Relaxed structures from a DFT study of gaseous Sn(NH2)4; name: tetraamidotin

They can include metastable forms and fragments. An ion may have rearranged or come apart. Learned potentials proposed many of the starting structures.

The neutral form of Sn(NH2)4 (8 H, 4 N and 1 Sn atoms, singlet), relaxed in ωB97X-D3(BJ):
13
pbc="F F F"
Sn 0 0.001 -0.001
N 0.883 1.1 -1.437
H 0.829 0.715 -2.371
H 1.84 1.368 -1.249
N 0.617 -1.84 0.526
H 1.544 -1.887 0.929
H 0.539 -2.544 -0.195
N 0.335 1.081 1.664
H -0.044 0.689 2.516
H 0.073 2.056 1.607
N -1.835 -0.338 -0.754
H -2.45 -0.884 -0.165
H -2.331 0.484 -1.071

The cation of Sn(NH2)4 (8 H, 4 N and 1 Sn atoms, charge +1, doublet), relaxed in ωB97X-D3(BJ):
13
pbc="F F F"
Sn -0.185 -0.117 0.236
N 1.052 0.771 -1.407
H 0.811 0.726 -2.401
H 1.936 1.268 -1.269
N 0.84 -1.79 0.325
H 1.392 -1.979 1.15
H 0.415 -2.639 -0.021
N 0.226 1.295 1.542
H 0.748 1.031 2.368
H -0.513 1.938 1.791
N -1.861 -0.086 -0.794
H -2.28 -0.98 -1.021
H -2.58 0.561 -0.499

The anion of Sn(NH2)4 (8 H, 4 N and 1 Sn atoms, charge -1, doublet), relaxed in ωB97X-D3(BJ):
13
pbc="F F F"
Sn 0.436 -0.219 -0.207
N 0.769 1.525 -1.476
H 0.81 1.195 -2.44
H 1.709 1.868 -1.283
N 0.182 -2.011 1.012
H 1.047 -2.154 1.531
H 0.132 -2.804 0.373
N 0.444 0.981 1.499
H -0.148 0.571 2.216
H 0.076 1.902 1.284
N -1.486 -0.447 -0.985
H -2.099 -0.863 -0.29
H -1.872 0.457 -1.236
